Relaxed point defects in GeSi (F-43m)

Each is one defect in a periodic cell, named by the atoms that it adds and removes. Nearby atoms may have rearranged, and its site needn't be the most stable one. Unless it was free, the lattice is the bulk crystal's, which may come from another functional.

Tl in place of one Si atom (Ge64Si63Tl, charge -1), relaxed in r2SCAN:
128
Lattice="-11.0903 0 11.0903 0 11.0903 11.0903 -11.0903 11.0903 0" pbc="T T T"
Ge -2.761 2.768 0.007
Ge -11.088 8.328 2.77
Ge -13.853 11.092 2.773
Ge -0.089 2.859 2.864
Ge -8.217 10.989 2.875
Si -4.159 4.161 4.158
Si -6.931 6.932 4.159
Si -9.685 9.679 4.186
Si -12.504 12.501 4.187
Ge -5.546 5.543 5.544
Ge -13.862 8.317 5.545
Ge -11.09 11.093 5.535
Ge -8.323 13.859 5.535
Ge -11.092 5.547 5.551
Ge -8.321 8.301 5.561
Ge -13.882 13.858 5.564
Ge -11.087 16.649 5.559
Si -6.932 4.161 6.931
Si -9.696 6.932 6.932
Si -4.159 6.936 6.931
Si -12.472 9.707 6.929
Si -6.935 9.708 6.932
Si -15.25 12.477 6.932
Si -9.706 12.477 6.926
Si -12.477 15.251 6.932
Ge -11.084 2.768 8.329
Ge -13.861 5.544 8.32
Ge -8.323 5.56 8.303
Ge -16.636 8.317 8.318
Ge -11.09 8.311 8.316
Ge -5.548 8.321 8.32
Ge -19.409 11.093 8.328
Ge -13.864 11.087 8.316
Ge -8.322 11.093 8.319
Ge -16.617 13.859 8.299
Ge -11.089 13.86 8.318
Ge -13.861 16.635 8.319
Si -9.683 4.182 9.683
Si -12.47 6.927 9.71
Si -6.933 6.934 9.704
Si -15.252 9.708 9.709
Si -9.705 9.703 9.703
Si -4.159 9.708 9.704
Si -17.994 12.501 9.676
Si -12.479 12.478 9.702
Si -6.929 12.48 9.702
Si -15.248 15.252 9.703
Si -9.704 15.254 9.701
Si -12.477 18.023 9.704
Ge -8.226 2.86 11
Ge -0.098 10.989 10.992
Ge -16.63 5.547 11.089
Ge -11.086 5.53 11.096
Ge -19.411 8.328 11.093
Ge -13.865 8.312 11.09
Ge -8.321 8.316 11.093
Ge -16.647 11.092 11.091
Ge -11.092 11.089 11.09
Ge -5.545 11.092 11.093
Ge -13.864 13.86 11.092
Ge -8.318 13.864 11.09
Ge -16.621 16.649 11.093
Ge -11.089 16.636 11.092
Ge -13.88 19.39 11.094
Si -12.498 4.181 12.5
Si -15.248 6.932 12.483
Si -9.703 6.926 12.477
Si -17.995 9.679 12.497
Si -12.478 9.703 12.476
Si -6.93 9.703 12.478
Tl -20.792 12.461 12.478
Si -15.255 12.477 12.475
Si -9.705 12.479 12.476
Si -4.155 12.477 12.479
Si -17.999 15.273 12.455
Si -12.48 15.254 12.477
Si -6.929 15.253 12.475
Si -15.251 18.021 12.47
Si -9.704 18.028 12.477
Si -12.505 20.769 12.457
Ge -13.878 5.561 13.858
Ge -16.62 8.301 13.859
Ge -11.088 8.316 13.86
Ge -13.862 11.092 13.859
Ge -8.318 11.09 13.863
Ge -16.646 13.859 13.858
Ge -11.091 13.864 13.863
Ge -5.546 13.861 13.862
Ge -19.411 16.621 13.86
Ge -13.867 16.637 13.865
Ge -8.319 16.635 13.862
Ge -16.633 19.402 13.863
Si -12.477 6.934 15.248
Si -15.249 9.708 15.247
Si -15.254 15.245 15.247
Si -18.027 18.018 15.245
Si -12.473 18.027 15.246
Si -15.247 20.797 15.245
Si -9.703 9.703 15.251
Si -17.999 12.462 15.272
Si -12.479 12.479 15.251
Si -6.931 12.477 15.25
Si -20.815 15.272 15.272
Si -9.706 15.254 15.252
Ge -13.861 8.321 16.633
Ge -16.624 11.093 16.648
Ge -11.088 11.092 16.635
Ge -13.867 13.861 16.642
Ge -8.319 13.861 16.635
Ge -16.637 16.634 16.635
Ge -19.408 19.402 16.639
Ge -16.635 22.176 16.637
Si -12.476 9.708 18.022
Si -15.25 12.465 18.021
Si -9.703 12.477 18.025
Si -18.024 15.245 18.017
Si -12.473 15.245 18.028
Si -20.801 18.021 18.02
Si -15.249 18.022 18.022
Si -18.026 20.797 18.025
Ge -13.876 11.096 19.396
Ge -16.629 13.861 19.404
Ge -19.406 16.637 19.404
Ge -22.177 19.391 19.391
Si -12.498 12.461 20.774
Si -15.243 15.244 20.798
Si -18.025 18.027 20.798
Si -20.814 20.769 20.766

Tl in place of one Si atom (Ge64Si63Tl, atomic moments summing to 0.6 μB), relaxed in r2SCAN:
128
Lattice="-11.0903 0 11.0903 0 11.0903 11.0903 -11.0903 11.0903 0" pbc="T T T"
Ge -2.769 2.768 0.002
Ge -8.322 8.325 0.005
Ge -11.086 8.325 2.768
Ge -5.53 8.299 2.773
Ge -0.086 2.895 2.861
Ge -8.209 10.992 2.883
Si -4.159 4.156 4.156
Si -6.932 6.925 4.158
Si -9.684 9.671 4.186
Si -12.482 12.476 4.167
Ge -5.545 -0.001 5.545
Ge -11.091 5.548 5.549
Ge -5.547 5.542 5.544
Ge -13.862 8.321 5.544
Ge -11.079 11.09 5.54
Ge -8.319 13.859 5.543
Ge -2.779 2.773 5.552
Ge 0.002 5.561 5.562
Ge -8.317 8.299 5.561
Si -6.934 4.156 6.931
Si -9.699 6.93 6.933
Si -4.159 6.927 6.931
Si -12.472 9.705 6.929
Si -6.932 9.704 6.931
Si -15.249 12.469 6.932
Si -9.702 12.476 6.932
Si -12.474 15.245 6.932
Ge -11.089 2.768 8.321
Ge -5.538 2.773 8.311
Ge -13.862 5.546 8.318
Ge -8.32 5.561 8.302
Ge -16.636 8.321 8.318
Ge -11.088 8.316 8.314
Ge -5.545 8.32 8.318
Ge -13.863 11.088 8.318
Ge -8.318 11.09 8.32
Ge -11.089 13.86 8.319
Ge -13.861 16.633 8.319
Ge -11.09 19.388 8.302
Si -9.701 4.185 9.68
Si -12.476 6.935 9.704
Si -6.931 6.929 9.703
Si -15.252 9.705 9.708
Si -9.705 9.702 9.703
Si -4.158 9.703 9.703
Si -18.014 12.476 9.698
Si -12.477 12.476 9.703
Si -6.929 12.479 9.701
Si -15.248 15.245 9.706
Si -9.701 15.25 9.7
Si -12.475 18.014 9.705
Ge -8.23 2.895 11.003
Ge -0.105 10.996 10.983
Ge -16.632 5.547 11.089
Ge -11.089 5.552 11.092
Ge -5.529 5.561 11.092
Ge -13.866 8.316 11.092
Ge -8.316 8.32 11.09
Ge -16.641 11.09 11.102
Ge -11.09 11.09 11.091
Ge -5.546 11.089 11.089
Ge -13.861 13.86 11.091
Ge -8.317 13.863 11.09
Ge -11.088 16.629 11.093
Ge -13.878 19.389 11.09
Si -12.5 4.185 12.48
Si -15.248 6.93 12.48
Si -9.703 6.935 12.477
Si -17.995 9.672 12.497
Si -12.477 9.702 12.476
Si -6.929 9.703 12.478
Tl -20.792 12.434 12.479
Si -15.248 12.477 12.479
Si -9.704 12.477 12.477
Si -4.16 12.476 12.474
Si -12.48 15.25 12.479
Si -6.929 15.25 12.475
Si -17.997 15.276 12.473
Si -15.251 18.019 12.474
Si -9.704 18.019 12.477
Si -12.503 20.763 12.456
Ge -13.879 5.561 13.86
Ge -8.317 5.551 13.863
Ge -11.091 8.319 13.865
Ge -13.86 11.09 13.863
Ge -8.317 11.09 13.864
Ge -2.766 11.092 13.852
Ge -16.639 13.859 13.862
Ge -11.09 13.864 13.864
Ge -5.546 13.861 13.861
Ge -13.866 16.638 13.865
Ge -8.319 16.63 13.861
Ge -16.63 19.407 13.862
Si -12.478 6.929 15.249
Si -15.249 9.704 15.249
Si -6.931 12.477 15.25
Si -15.252 15.247 15.25
Si -12.474 18.025 15.247
Si -15.246 20.798 15.245
Si -9.703 9.703 15.251
Si -17.994 12.465 15.277
Si -12.479 12.479 15.252
Si -9.706 15.25 15.252
Si -20.798 15.276 15.275
Si -18.021 18.026 15.25
Ge -13.863 8.32 16.635
Ge -16.622 11.093 16.649
Ge -11.092 11.089 16.634
Ge -13.867 13.863 16.641
Ge -8.319 13.861 16.634
Ge -16.635 16.638 16.636
Ge -19.409 19.407 16.641
Si -12.478 9.703 18.023
Si -15.251 12.466 18.02
Si -9.707 12.476 18.019
Si -18.021 15.247 18.019
Si -12.475 15.247 18.025
Si -20.798 18.019 18.021
Si -15.248 18.024 18.022
Si -18.026 20.797 18.025
Ge -13.879 11.095 19.391
Ge -8.329 11.092 19.414
Ge -16.63 13.863 19.404
Ge -19.405 16.638 19.405
Si -12.504 12.464 20.766
Si -15.246 15.247 20.796
Si -18.024 18.025 20.797
Si -20.814 20.762 20.767
